Relaxed point defects in BaCa2O3 (P-3m1)

Each is one defect in a periodic cell, named by the atoms that it adds and removes. Nearby atoms may have rearranged, and its site needn't be the most stable one. Unless it was free, the lattice is the bulk crystal's, which may come from another functional.

One O vacancy (Ba9Ca18O26, charge +2), loosely relaxed in r2SCAN:
53
Lattice="-10.6388 0 0 -5.3194 -9.2134 0 -5.3194 3.0711 8.8393" pbc="T T T"
Ba -5.315 -3.103 0.121
Ba -7.119 0.015 0.134
Ba -3.513 0.017 0.127
O -14.146 -8.213 1.688
O -10.635 -8.193 1.722
O -7.131 -8.211 1.692
O -5.321 -5.066 1.684
O -7.089 -2.049 1.722
O -3.546 -2.044 1.724
O -12.422 -5.128 1.755
O -8.853 -5.129 1.754
O -10.637 -2.032 1.755
Ca -15.956 -7.168 3.087
Ca -12.392 -7.127 3.066
Ca -8.886 -7.123 3.071
Ca -14.139 -4.095 3.061
Ca -10.637 -4.095 3.098
Ca -7.139 -4.095 3.065
Ca -12.387 -1.065 3.066
Ca -8.889 -1.063 3.065
Ca -5.322 -1.023 3.099
O -10.641 -6.16 4.425
O -12.425 -3.065 4.427
O -8.853 -3.063 4.427
O -5.317 -3.054 4.401
O -7.075 -0.012 4.406
O -3.564 -0.014 4.402
O -17.684 -6.17 4.455
O -14.226 -6.167 4.454
O -10.639 0.048 4.455
Ca -15.958 -4.93 5.661
Ca -12.578 0.925 5.657
Ca -8.702 0.928 5.66
Ca -12.43 -5.13 5.78
Ca -8.846 -5.134 5.77
Ca -14.187 -2.051 5.761
Ca -7.092 -2.053 5.76
Ca -10.641 -2.029 5.777
Ca -5.316 1.022 5.758
O -17.688 -4.149 7.097
O -14.231 -4.144 7.097
O -10.635 -4.099 7.122
O -15.958 -1.025 7.072
O -12.391 -0.957 7.1
O -8.881 -0.964 7.095
O -14.115 2.029 7.097
O -7.16 2.027 7.096
Ba -15.959 -3.052 8.825
Ba -12.426 -3.062 8.789
Ba -8.852 -3.057 8.796
Ba -17.715 -0.014 8.832
Ba -14.203 -0.015 8.83
Ba -5.325 3.052 8.795

One O vacancy (Ba9Ca18O26, charge +1, atomic moments summing to 0.3 μB), relaxed in r2SCAN:
53
Lattice="-10.6388 0 0 -5.3194 -9.2134 0 -5.3194 3.0711 8.8393" pbc="T T T"
Ba -5.32 -3.099 0.083
Ba -7.115 0.014 0.088
Ba -3.522 0.016 0.088
O -14.168 -8.203 1.708
O -10.638 -8.191 1.73
O -7.106 -8.202 1.709
O -12.417 -5.122 1.743
O -8.859 -5.123 1.743
O -5.318 -5.101 1.71
O -10.638 -2.044 1.746
O -7.09 -2.047 1.729
O -3.548 -2.047 1.728
Ca -15.957 -7.165 3.085
Ca -12.399 -7.14 3.068
Ca -8.877 -7.14 3.068
Ca -14.158 -4.098 3.067
Ca -10.638 -4.094 3.083
Ca -7.119 -4.098 3.067
Ca -12.397 -1.046 3.066
Ca -8.88 -1.047 3.067
Ca -5.319 -1.026 3.092
O -17.716 -6.153 4.423
O -14.197 -6.153 4.423
O -10.638 -6.153 4.417
O -12.419 -3.067 4.418
O -8.858 -3.068 4.418
O -5.319 -3.064 4.414
O -10.638 0.018 4.426
O -7.083 -0.007 4.414
O -3.555 -0.007 4.413
Ca -15.957 -5.005 5.699
Ca -12.51 0.964 5.695
Ca -8.766 0.965 5.695
Ca -12.42 -5.127 5.77
Ca -8.856 -5.128 5.77
Ca -14.18 -2.052 5.762
Ca -7.098 -2.052 5.762
Ca -10.639 -2.039 5.769
Ca -5.319 1.027 5.762
O -17.709 -4.119 7.097
O -14.206 -4.117 7.097
O -10.639 -4.097 7.104
O -15.958 -1.025 7.087
O -12.405 -0.997 7.098
O -8.873 -0.998 7.098
O -14.155 2.036 7.096
O -7.121 2.037 7.096
Ba -15.958 -3.054 8.831
Ba -12.417 -3.069 8.817
Ba -8.86 -3.07 8.817
Ba -17.719 -0.006 8.83
Ba -14.198 -0.007 8.831
Ba -5.319 3.065 8.82

One Ba vacancy (Ba8Ca18O27, charge -2), relaxed in r2SCAN:
53
Lattice="-10.6388 0 0 -5.3194 -9.2134 0 -5.3194 3.0711 8.8393" pbc="T T T"
Ba -10.642 -6.142 0.009
Ba -7.245 -0.002 -0.001
O -10.637 -8.205 1.701
O -12.428 -5.111 1.703
O -8.851 -5.111 1.7
O -5.319 -5.112 1.729
O -7.089 -2.049 1.728
O -3.55 -2.049 1.726
O -14.107 -8.144 1.853
O -7.17 -8.145 1.852
O -10.639 -2.135 1.854
Ca -15.959 -7.208 3.03
Ca -12.377 -1.002 3.033
Ca -8.902 -1.002 3.034
Ca -12.419 -7.169 3.084
Ca -8.859 -7.169 3.083
Ca -14.176 -4.098 3.065
Ca -10.638 -4.087 3.082
Ca -7.102 -4.1 3.063
Ca -5.319 -1.01 3.064
O -14.197 -6.123 4.419
O -10.639 -6.141 4.424
O -7.081 -6.122 4.421
O -12.434 -3.071 4.42
O -8.843 -3.069 4.419
O -5.32 -3.071 4.418
O -10.641 0.001 4.414
O -7.081 -0.02 4.419
O -3.558 -0.019 4.418
Ca -15.958 -5.13 5.776
Ca -12.377 -5.14 5.805
Ca -8.9 -5.141 5.804
Ca -10.639 -2.055 5.758
Ca -14.177 -2.045 5.775
Ca -7.102 -2.044 5.778
Ca -12.421 1.026 5.759
Ca -8.859 1.026 5.757
Ca -5.319 1.065 5.806
O -10.639 -4.007 6.983
O -14.109 2.004 6.987
O -7.169 2.001 6.984
O -17.729 -4.094 7.111
O -14.189 -4.092 7.112
O -15.958 -1.028 7.109
O -12.428 -1.032 7.137
O -8.851 -1.031 7.136
O -10.639 2.064 7.135
Ba -12.331 -3.202 8.837
Ba -8.946 -3.201 8.836
Ba -10.64 0.001 8.823
Ba -14.263 0.133 8.838
Ba -7.016 0.131 8.837
Ba -8.712 3.069 8.836

One Ca vacancy (Ba9Ca17O27, charge -2), loosely relaxed in r2SCAN:
53
Lattice="-10.6388 0 0 -5.3194 -9.2134 0 -5.3194 3.0711 8.8393" pbc="T T T"
Ba -14.227 -6.172 0.149
Ba -7.047 -6.179 0.147
Ba -10.645 0.053 0.156
O -13.951 -8.323 1.606
O -7.322 -8.32 1.607
O -5.318 -4.855 1.606
O -10.637 -8.188 1.744
O -12.391 -5.108 1.74
O -8.879 -5.109 1.738
O -10.636 -2.07 1.74
O -7.095 -2.052 1.741
O -3.541 -2.049 1.744
Ca -12.417 -7.171 3.071
Ca -8.854 -7.17 3.071
Ca -14.189 -4.104 3.071
Ca -10.636 -4.097 3.098
Ca -7.085 -4.101 3.072
Ca -12.409 -1.013 3.07
Ca -8.864 -1.016 3.072
Ca -5.318 -1.025 3.064
O -10.636 -6.147 4.434
O -15.955 -3.073 4.423
O -12.41 -3.072 4.432
O -8.863 -3.072 4.433
O -14.183 -0.003 4.423
O -7.091 -0.001 4.423
O -14.009 -6.043 4.497
O -7.265 -6.044 4.494
O -10.636 -0.205 4.494
Ca -15.96 -5.195 5.605
Ca -12.349 1.055 5.609
Ca -8.925 1.06 5.606
Ca -12.383 -5.106 5.813
Ca -8.889 -5.108 5.813
Ca -14.159 -2.067 5.791
Ca -10.636 -2.078 5.814
Ca -7.114 -2.065 5.79
Ca -5.319 1.048 5.791
O -10.635 2.045 6.882
O -17.741 -4.07 7.141
O -14.169 -4.069 7.144
O -8.844 -1.052 7.143
O -15.957 -1.028 7.103
O -12.428 -1.047 7.142
O -14.216 2.042 7.143
O -7.061 2.042 7.14
O -10.636 -4.098 7.163
Ba -15.957 -3.096 8.82
Ba -14.172 0.007 8.816
Ba -7.106 0.012 8.818
Ba -10.632 0.063 8.753
Ba -12.353 3.036 8.751
Ba -8.912 3.039 8.754

One Ca vacancy (Ba9Ca17O27, charge -1, atomic moments summing to 0.9 μB), loosely relaxed in r2SCAN:
53
Lattice="-10.6388 0 0 -5.3194 -9.2134 0 -5.3194 3.0711 8.8393" pbc="T T T"
Ba -14.22 -6.158 0.145
Ba -7.052 -6.157 0.149
Ba -10.632 0.039 0.153
O -13.96 -8.314 1.621
O -7.313 -8.318 1.614
O -5.316 -4.868 1.617
O -10.638 -8.187 1.742
O -12.398 -5.116 1.74
O -8.875 -5.118 1.74
O -10.639 -2.062 1.739
O -7.096 -2.05 1.745
O -3.534 -2.052 1.748
Ca -12.397 -7.177 3.068
Ca -8.873 -7.181 3.066
Ca -14.191 -4.086 3.063
Ca -10.636 -4.095 3.089
Ca -7.083 -4.083 3.06
Ca -12.417 -1.024 3.073
Ca -8.856 -1.03 3.069
Ca -5.316 -1.024 3.068
O -10.634 -6.147 4.427
O -15.956 -3.08 4.425
O -12.412 -3.077 4.428
O -8.861 -3.076 4.43
O -14.177 0.002 4.429
O -7.099 0.002 4.424
O -14.026 -6.058 4.495
O -7.249 -6.055 4.492
O -10.633 -0.187 4.488
Ca -15.959 -5.168 5.635
Ca -12.358 1.038 5.63
Ca -8.911 1.039 5.637
Ca -12.384 -5.102 5.804
Ca -8.889 -5.103 5.808
Ca -14.165 -2.063 5.79
Ca -10.638 -2.074 5.802
Ca -7.107 -2.059 5.79
Ca -5.321 1.04 5.788
O -10.638 2.054 6.901
O -17.752 -4.076 7.136
O -14.157 -4.077 7.139
O -10.637 -4.101 7.132
O -8.853 -1.051 7.136
O -15.955 -1.027 7.102
O -12.422 -1.047 7.137
O -14.214 2.05 7.131
O -7.06 2.056 7.136
Ba -15.957 -3.083 8.815
Ba -14.179 0.001 8.818
Ba -7.098 0.001 8.812
Ba -10.633 0.056 8.763
Ba -12.366 3.037 8.756
Ba -8.915 3.034 8.757

One interstitial O atom (Ba9Ca18O28, charge -2), loosely relaxed in r2SCAN:
55
Lattice="-10.6388 0 0 -5.3194 -9.2134 0 -5.3194 3.0711 8.8393" pbc="T T T"
Ba -7.094 -6.164 0.031
Ba -8.878 -3.069 0.028
Ba -5.312 -3.069 0.023
O -12.416 -7.171 0.814
O -7.097 -8.187 1.739
O -10.637 -2.051 1.735
O -3.551 -2.049 1.735
O -14.51 -8.375 1.839
O -10.322 -8.368 1.844
O -8.828 -5.097 1.777
O -5.361 -5.091 1.781
O -7.091 -2.093 1.781
O -12.411 -4.76 1.852
Ca -12.411 -7.159 2.976
Ca -15.982 -7.189 3.085
Ca -8.843 -7.188 3.091
Ca -14.178 -4.063 3.089
Ca -10.645 -4.061 3.087
Ca -7.098 -4.095 3.091
Ca -12.412 -1.024 3.084
Ca -8.899 -1.03 3.087
Ca -5.289 -1.028 3.09
O -17.73 -6.176 4.439
O -14.189 -6.141 4.388
O -10.641 -6.141 4.388
O -15.933 -3.055 4.435
O -8.896 -3.052 4.438
O -7.095 -0.001 4.39
O -12.413 -3.016 4.483
O -14.138 -0.029 4.482
O -10.686 -0.026 4.481
Ca -12.416 -5.141 5.736
Ca -8.85 1.032 5.734
Ca -5.338 1.03 5.734
Ca -15.967 -5.116 5.758
Ca -8.859 -5.116 5.752
Ca -7.095 -2.057 5.753
Ca -14.182 -2.048 5.774
Ca -10.647 -2.044 5.777
Ca -12.413 1.014 5.777
O -17.733 -4.093 6.869
O -7.095 2.044 7.038
O -14.154 -4.123 7.076
O -10.67 -4.125 7.073
O -15.967 -0.982 7.075
O -8.86 -0.982 7.075
O -14.227 2.034 7.075
O -10.601 2.031 7.075
O -12.416 -1.028 7.178
Ba -15.894 -3.033 8.806
Ba -8.937 -3.032 8.81
Ba -7.093 -0.001 8.836
Ba -12.412 2.989 8.814
Ba -8.865 3.066 8.829
Ba -5.332 3.062 8.831

One interstitial O atom (Ba9Ca18O28, charge -1, atomic moments summing to 0.9 μB), loosely relaxed in r2SCAN:
55
Lattice="-10.6388 0 0 -5.3194 -9.2134 0 -5.3194 3.0711 8.8393" pbc="T T T"
Ba -7.047 -6.168 0.028
Ba -8.894 -3.097 0.023
Ba -5.272 -3.138 0.021
Ba -14.051 -6.248 0.103
O -12.116 -7.501 1.093
O -7.142 -8.173 1.75
O -10.65 -2.045 1.732
O -3.571 -2.02 1.735
O -14.545 -8.27 1.77
O -10.3 -8.301 1.781
O -8.836 -5.084 1.769
O -5.335 -5.1 1.761
O -12.455 -4.849 1.795
O -7.099 -2.077 1.754
Ca -8.903 -0.99 3.046
Ca -16.013 -7.163 3.092
Ca -8.827 -7.122 3.103
Ca -7.105 -4.066 3.096
Ca -14.198 -4.04 3.086
Ca -10.661 -4.047 3.074
Ca -12.431 -1.009 3.058
Ca -5.333 -1.03 3.069
Ca -12.459 -7.088 3.166
O -14.212 -6.105 4.418
O -10.656 -6.108 4.4
O -7.109 -6.134 4.442
O -8.892 -3.042 4.424
O -5.322 -3.038 4.43
O -14.176 -0.004 4.439
O -7.112 0.019 4.383
O -12.421 -3.027 4.458
O -10.68 -0.015 4.454
Ca -15.968 -5.102 5.744
Ca -12.424 0.989 5.748
Ca -8.883 1.009 5.74
Ca -5.334 1.027 5.736
Ca -12.413 -5.085 5.759
Ca -8.882 -5.09 5.761
Ca -14.187 -2.027 5.767
Ca -10.635 -2.043 5.789
Ca -7.115 -2.049 5.764
O -17.728 -4.1 6.984
O -14.262 2.038 7.038
O -10.594 2.02 7.045
O -7.115 2.05 7.003
O -14.159 -4.087 7.081
O -10.643 -4.08 7.111
O -15.983 -0.99 7.067
O -12.435 -0.995 7.149
O -8.87 -1.028 7.104
Ba -12.415 2.859 8.67
Ba -14.163 -6.165 8.752
Ba -15.884 -3.041 8.805
Ba -7.101 0.004 8.818
Ba -5.348 3.049 8.812

One interstitial Ba atom (Ba10Ca18O27, charge +2), loosely relaxed in r2SCAN:
55
Lattice="-10.6388 0 0 -5.3194 -9.2134 0 -5.3194 3.0711 8.8393" pbc="T T T"
Ba -7.095 -6.12 0.06
Ba -8.841 -3.089 0.059
Ba -5.348 -3.09 0.058
O -14.42 -8.319 1.619
O -10.405 -8.322 1.614
O -12.416 -4.859 1.604
O -7.093 -8.182 1.673
O -8.889 -5.132 1.713
O -5.3 -5.132 1.713
O -10.631 -2.056 1.673
O -3.559 -2.056 1.672
O -7.094 -2.01 1.711
Ba -12.412 -7.176 2.352
Ca -16.006 -7.182 2.988
Ca -8.82 -7.185 2.986
Ca -14.193 -4.051 2.986
Ca -10.635 -4.05 2.985
Ca -8.908 -1.058 2.986
Ca -5.28 -1.057 2.988
Ca -12.415 -1.024 2.951
Ca -7.095 -4.095 3.054
O -12.414 -3.017 4.349
O -10.691 -0.032 4.349
O -14.218 -6.125 4.416
O -10.611 -6.126 4.415
O -7.096 -6.135 4.369
O -8.864 -3.075 4.369
O -5.326 -3.075 4.368
O -14.137 -0.032 4.351
O -7.096 -0.026 4.426
Ca -12.415 -7.158 5.058
Ca -15.962 -5.119 5.66
Ca -8.868 -5.119 5.662
Ca -7.094 -2.052 5.659
Ca -14.156 -2.033 5.682
Ca -10.672 -2.033 5.683
Ca -12.413 0.983 5.681
Ca -12.413 -4.68 5.815
Ca -9.246 0.801 5.803
Ca -4.945 0.802 5.805
O -14.184 -4.031 7.025
O -10.646 -4.03 7.025
O -15.899 -1.053 7.025
O -12.414 -1.028 7.036
O -8.928 -1.049 7.025
O -14.133 2.003 7.022
O -10.692 2.004 7.023
O -17.733 -4.091 7.08
O -7.091 2.068 7.116
Ba -17.735 -6.218 8.607
Ba -15.893 -3.032 8.622
Ba -8.934 -3.033 8.621
Ba -14.175 -6.155 8.74
Ba -10.646 -6.154 8.742
Ba -7.093 0.019 8.74

One interstitial Ca atom (Ba9Ca19O27, charge +2), loosely relaxed in r2SCAN:
55
Lattice="-10.6388 0 0 -5.3194 -9.2134 0 -5.3194 3.0711 8.8393" pbc="T T T"
Ba -7.082 -6.142 0.004
Ba -3.558 -6.14 0.006
Ba -1.785 -3.065 0
Ba -7.091 -0.017 0.004
Ba -3.547 -0.018 0
Ba -10.639 -6.145 0.075
O -14.157 -8.176 1.742
O -10.639 -8.204 1.748
O -7.125 -8.178 1.744
O -12.425 -5.111 1.746
O -8.854 -5.112 1.746
O -10.638 -2.082 1.747
O -5.321 -5.073 1.762
O -7.051 -2.077 1.764
O -3.589 -2.075 1.764
Ca -10.64 0.001 2.271
Ca -12.397 -7.159 3.082
Ca -8.881 -7.159 3.084
Ca -14.208 -4.085 3.066
Ca -10.639 -4.114 3.085
Ca -7.071 -4.086 3.067
Ca -5.321 -1.05 3.063
Ca -15.958 -6.774 3.223
Ca -12.751 -1.22 3.217
Ca -8.529 -1.222 3.217
O -14.192 -6.093 4.43
O -10.641 -6.144 4.419
O -7.086 -6.093 4.431
O -12.463 -3.09 4.431
O -8.815 -3.092 4.431
O -10.639 0 4.431
O -7.053 -0.036 4.432
O -3.588 -0.037 4.431
O -15.959 -3.073 4.466
Ca -12.482 -5.079 5.683
Ca -8.798 -5.081 5.68
Ca -5.319 0.939 5.682
Ca -10.64 -2.044 5.756
Ca -12.407 1.013 5.758
Ca -8.872 1.014 5.76
Ca -15.959 -5.065 5.868
Ca -14.233 -2.078 5.87
Ca -7.046 -2.079 5.869
O -10.639 -4.04 7.009
O -14.132 2.018 7.012
O -7.145 2.018 7.011
O -17.742 -4.106 7.146
O -14.177 -4.104 7.146
O -15.96 -1.014 7.146
O -12.417 -1.031 7.103
O -8.861 -1.031 7.101
O -10.642 2.049 7.096
Ba -10.64 -6.147 8.219
Ba -14.175 0.003 8.838
Ba -10.638 0 8.78

O in place of one Ba atom (Ba8Ca18O28, charge -2), loosely relaxed in r2SCAN:
54
Lattice="-10.6388 0 0 -5.3194 -9.2134 0 -5.3194 3.0711 8.8393" pbc="T T T"
O -15.068 -8.51 1.088
O -10.686 -8.195 1.7
O -12.415 -5.132 1.707
O -8.841 -5.129 1.675
O -5.328 -5.141 1.704
O -3.592 -2.083 1.695
O -7.13 -2.041 1.697
O -7.303 -8.187 1.839
O -10.685 -2.21 1.838
O -13.944 -8.074 1.967
Ca -16.019 -7.232 2.976
Ca -14.201 -4.116 3.04
Ca -7.122 -4.123 3.029
Ca -8.959 -1.063 2.991
Ca -12.419 -1.024 2.992
Ca -5.349 -1.021 3.036
Ca -8.894 -7.181 3.07
Ca -12.324 -7.116 3.122
Ca -10.663 -4.105 3.062
O -10.656 -0.008 4.348
O -10.652 -6.15 4.419
O -7.086 -6.153 4.365
O -14.208 -6.13 4.404
O -12.464 -3.086 4.399
O -8.859 -3.066 4.367
O -5.347 -3.088 4.391
O -7.096 -0.029 4.399
O -3.588 -0.047 4.405
Ca -15.984 -5.148 5.729
Ca -10.666 -2.064 5.723
Ca -7.115 -2.055 5.733
Ca -12.444 1.001 5.724
Ca -8.874 1.013 5.704
Ca -8.923 -5.154 5.782
Ca -12.409 -5.147 5.802
Ca -14.187 -2.063 5.754
Ca -5.336 1.035 5.797
O -10.631 -4.008 6.913
O -14.126 1.972 6.931
O -7.204 1.992 6.968
O -17.734 -4.108 7.075
O -14.202 -4.115 7.093
O -12.45 -1.063 7.104
O -15.993 -1.043 7.088
O -8.885 -1.037 7.106
O -10.7 2.046 7.112
Ba -17.933 -6.152 8.772
Ba -12.275 -3.316 8.823
Ba -15.933 -3.071 8.833
Ba -8.901 -3.147 8.785
Ba -10.695 -0.032 8.794
Ba -14.287 0.111 8.813
Ba -7.029 0.13 8.821
Ba -8.792 3.041 8.815

O in place of one Ba atom (Ba8Ca18O28, charge -4), loosely relaxed in r2SCAN:
54
Lattice="-10.6388 0 0 -5.3194 -9.2134 0 -5.3194 3.0711 8.8393" pbc="T T T"
Ba -8.854 -3.106 0.039
Ba -12.266 -2.805 0.013
Ba -12.889 -9.161 0.07
Ba -10.506 -6.188 0.067
Ba -14.029 -5.977 0.062
O -5.341 -5.133 1.698
O -3.599 -2.102 1.654
O -10.683 -8.227 1.753
O -7.283 -8.243 1.824
O -12.305 -5.116 1.826
O -8.887 -5.133 1.838
O -7.106 -2.087 1.778
O -10.598 -2.185 1.886
O -14.008 -8.179 2.19
Ca -15.932 -7.251 2.958
Ca -14.228 -4.09 3.044
Ca -12.419 -1.018 3.003
Ca -12.332 -7.177 3.13
Ca -8.848 -7.149 3.122
Ca -7.142 -4.177 3.103
Ca -8.881 -1.042 3.065
Ca -5.36 -1.038 3.074
Ca -10.636 -4.103 3.24
O -12.612 -2.987 4.26
O -17.694 -6.201 4.403
O -14.274 -6.106 4.403
O -5.342 -3.1 4.415
O -8.793 -3.014 4.428
O -3.583 -0.067 4.403
O -10.693 0.009 4.377
O -10.637 -6.252 4.483
O -7.026 -0.074 4.492
Ca -12.546 -5.206 5.696
Ca -10.664 -1.927 5.68
Ca -12.429 1.017 5.745
Ca -8.897 1.012 5.721
Ca -16.048 -5.167 5.789
Ca -14.16 -2.088 5.78
Ca -7.093 -2.081 5.792
Ca -5.32 0.988 5.822
Ca -9.156 -5.162 6.173
O -10.949 -3.902 6.365
O -14.131 1.761 6.99
O -7.247 2.018 6.977
O -17.647 -4.064 7.143
O -14.202 -4.143 7.08
O -12.419 -1.095 7.096
O -8.899 -0.97 7.073
O -10.673 2.012 7.063
O -16.003 -1.075 7.174
O -9.734 -4.986 8.439
Ba -11.94 -3.626 8.651
Ba -10.738 0.001 8.795
Ba -8.923 3.051 8.82

O in place of one Ba atom (Ba8Ca18O28, charge -1, atomic moments summing to 0.9 μB), loosely relaxed in r2SCAN:
54
Lattice="-10.6388 0 0 -5.3194 -9.2134 0 -5.3194 3.0711 8.8393" pbc="T T T"
O -15.089 -8.624 1.165
O -10.683 -8.193 1.684
O -5.328 -5.161 1.7
O -12.428 -5.14 1.696
O -8.859 -5.123 1.678
O -3.574 -2.072 1.701
O -7.135 -2.034 1.703
O -10.679 -2.175 1.847
O -7.243 -8.179 1.855
O -14.011 -8.109 1.977
Ca -16.049 -7.198 3.035
Ca -14.203 -4.116 3.027
Ca -7.115 -4.114 3.021
Ca -8.938 -1.093 3.036
Ca -12.42 -1.036 3.011
Ca -5.347 -1.023 3.017
Ca -8.901 -7.16 3.068
Ca -12.326 -7.111 3.122
Ca -10.656 -4.119 3.07
O -14.204 -6.154 4.38
O -10.643 -6.146 4.397
O -7.103 -6.145 4.379
O -12.454 -3.094 4.388
O -8.864 -3.08 4.38
O -5.345 -3.084 4.38
O -10.656 -0.014 4.365
O -7.105 -0.013 4.384
O -3.582 -0.023 4.388
Ca -15.976 -5.135 5.731
Ca -14.197 -2.066 5.743
Ca -10.672 -2.054 5.72
Ca -7.108 -2.059 5.737
Ca -12.429 0.991 5.72
Ca -8.889 1.004 5.707
Ca -12.392 -5.134 5.801
Ca -8.923 -5.148 5.789
Ca -5.329 1.043 5.797
O -10.642 -4.002 6.943
O -14.118 1.978 6.942
O -7.2 1.991 6.962
O -17.735 -4.106 7.063
O -14.205 -4.116 7.069
O -12.45 -1.059 7.113
O -8.881 -1.051 7.111
O -15.986 -1.036 7.062
O -10.684 2.049 7.109
Ba -17.893 -6.153 8.752
Ba -12.327 -3.268 8.803
Ba -8.918 -3.173 8.757
Ba -15.945 -3.064 8.82
Ba -10.682 -0.016 8.816
Ba -14.285 0.123 8.799
Ba -7.034 0.125 8.796
Ba -8.762 3.046 8.801

O in place of one Ba atom (Ba8Ca18O28, charge -3, atomic moments summing to 0.9 μB), loosely relaxed in r2SCAN:
54
Lattice="-10.6388 0 0 -5.3194 -9.2134 0 -5.3194 3.0711 8.8393" pbc="T T T"
Ba -12.845 -9.179 0.01
Ba -10.604 -6.188 0.038
Ba -14.153 -6.076 0.018
Ba -8.889 -3.071 0.007
Ba -3.519 -0.023 -0.001
O -10.682 -8.224 1.726
O -5.339 -5.123 1.743
O -7.11 -2.063 1.741
O -3.566 -2.092 1.704
O -8.856 -5.163 1.759
O -12.366 -5.118 1.764
O -7.259 -8.214 1.896
O -10.613 -2.178 1.867
O -14.056 -8.14 2.034
Ca -15.945 -7.246 2.99
Ca -12.4 -1.027 3.023
Ca -8.9 -1.03 3.036
Ca -12.381 -7.175 3.11
Ca -8.867 -7.175 3.117
Ca -7.126 -4.154 3.084
Ca -14.195 -4.103 3.061
Ca -10.633 -4.106 3.127
Ca -5.351 -1.026 3.053
O -17.73 -6.161 4.429
O -14.22 -6.112 4.426
O -12.49 -3.064 4.377
O -8.83 -3.062 4.415
O -5.332 -3.091 4.42
O -14.22 -0.08 4.409
O -7.062 -0.057 4.444
O -10.657 -0.007 4.392
O -10.64 -6.177 4.46
Ca -10.649 -1.983 5.706
Ca -12.409 0.997 5.736
Ca -8.882 1.013 5.737
Ca -16.008 -5.163 5.784
Ca -12.439 -5.18 5.783
Ca -14.17 -2.078 5.788
Ca -7.105 -2.068 5.777
Ca -5.33 1.014 5.811
Ca -9.004 -5.2 5.984
O -10.738 -3.911 6.714
O -14.101 1.803 6.936
O -7.233 1.991 6.968
O -17.711 -4.098 7.108
O -14.19 -4.122 7.104
O -15.989 -1.068 7.129
O -12.409 -1.084 7.109
O -8.881 -0.985 7.085
O -10.671 2.037 7.105
O -10.03 -5.117 8.454
Ba -12.155 -3.422 8.81
Ba -10.695 0.01 8.813
Ba -17.606 0.209 8.838

O in place of one Ca atom (Ba9Ca17O28, charge -2), loosely relaxed in r2SCAN:
54
Lattice="-10.6388 0 0 -5.3194 -9.2134 0 -5.3194 3.0711 8.8393" pbc="T T T"
Ba -10.613 -6.153 0.01
Ba -12.402 -3.064 0.012
Ba -8.826 -3.069 -0.001
Ba -15.948 -9.161 0.145
Ba -7.036 -6.157 0.16
Ba -14.241 -6.175 0.254
O -7.535 -8.437 1.465
O -13.881 -8.322 1.635
O -5.293 -4.792 1.647
O -3.503 -2.042 1.747
O -10.612 -8.163 1.751
O -12.355 -5.09 1.758
O -8.849 -5.1 1.778
O -10.607 -2.046 1.771
O -7.077 -2.031 1.765
O -6.443 -7.853 2.27
Ca -12.379 -7.167 3.082
Ca -8.821 -7.119 3.113
Ca -14.162 -4.062 3.08
Ca -10.599 -4.072 3.123
Ca -7.052 -4.075 3.087
Ca -12.341 -1.002 3.102
Ca -8.835 -0.989 3.087
Ca -5.271 -0.995 3.051
O -10.595 -6.129 4.447
O -12.377 -3.042 4.448
O -14.135 0.028 4.424
O -7.046 0.018 4.447
O -13.984 -6.028 4.503
O -8.835 -3.057 4.465
O -15.918 -3.047 4.45
O -7.253 -5.979 4.569
O -10.576 -0.222 4.575
Ca -15.933 -5.179 5.575
Ca -8.886 1.043 5.603
Ca -12.296 1.082 5.563
Ca -12.352 -5.088 5.799
Ca -14.135 -2.046 5.811
Ca -7.083 -2.049 5.822
Ca -5.284 1.056 5.804
Ca -8.869 -5.066 5.856
Ca -10.591 -2.079 5.856
O -10.628 2.052 6.851
O -14.14 -4.067 7.146
O -15.919 -1.006 7.116
O -7.047 2.058 7.144
O -10.626 -4.09 7.2
O -17.742 -4.031 7.205
O -12.405 -1.069 7.191
O -8.812 -1.034 7.186
O -14.224 2.065 7.197
Ba -14.31 -6.217 8.578
Ba -10.628 0.059 8.782
Ba -12.348 3.044 8.77

O in place of one Ca atom (Ba9Ca17O28, charge -4), relaxed in r2SCAN:
54
Lattice="-10.6388 0 0 -5.3194 -9.2134 0 -5.3194 3.0711 8.8393" pbc="T T T"
Ba -10.634 -6.175 0.039
Ba -12.426 -3.061 0.034
Ba -8.843 -3.061 0.033
Ba -14.199 -6.153 0.237
Ba -7.079 -6.153 0.235
Ba -10.639 0.022 0.245
O -5.32 -7.158 1.321
O -13.682 -8.48 1.699
O -7.59 -8.482 1.702
O -5.315 -4.531 1.699
O -10.638 -8.162 1.769
O -12.347 -5.082 1.837
O -8.929 -5.079 1.837
O -10.634 -2.123 1.836
O -7.116 -2.062 1.77
O -3.515 -2.065 1.766
Ca -12.413 -7.19 3.095
Ca -8.861 -7.189 3.091
Ca -14.202 -4.086 3.096
Ca -7.069 -4.087 3.094
Ca -12.428 -1.015 3.095
Ca -8.844 -1.011 3.097
Ca -5.313 -1.025 3.065
Ca -10.638 -4.097 3.152
O -10.634 -6.173 4.488
O -14.005 -6.044 4.516
O -7.265 -6.046 4.51
O -12.433 -3.059 4.489
O -8.839 -3.061 4.486
O -15.957 -3.024 4.488
O -10.636 -0.203 4.511
O -14.219 -0.022 4.486
O -7.048 -0.026 4.484
Ca -15.957 -5.193 5.609
Ca -8.916 1.049 5.62
Ca -12.352 1.052 5.624
Ca -12.379 -5.106 5.849
Ca -8.889 -5.106 5.848
Ca -14.166 -2.062 5.828
Ca -10.634 -2.081 5.843
Ca -7.109 -2.064 5.828
Ca -5.317 1.04 5.828
O -10.632 2.047 6.851
O -17.701 -4.096 7.131
O -14.209 -4.096 7.128
O -10.634 -4.093 7.084
O -12.426 -0.999 7.127
O -8.847 -1 7.131
O -14.171 2.017 7.129
O -7.101 2.018 7.131
O -15.956 -1.03 7.176
Ba -10.638 0.083 8.734
Ba -12.34 3.024 8.734
Ba -8.933 3.026 8.737
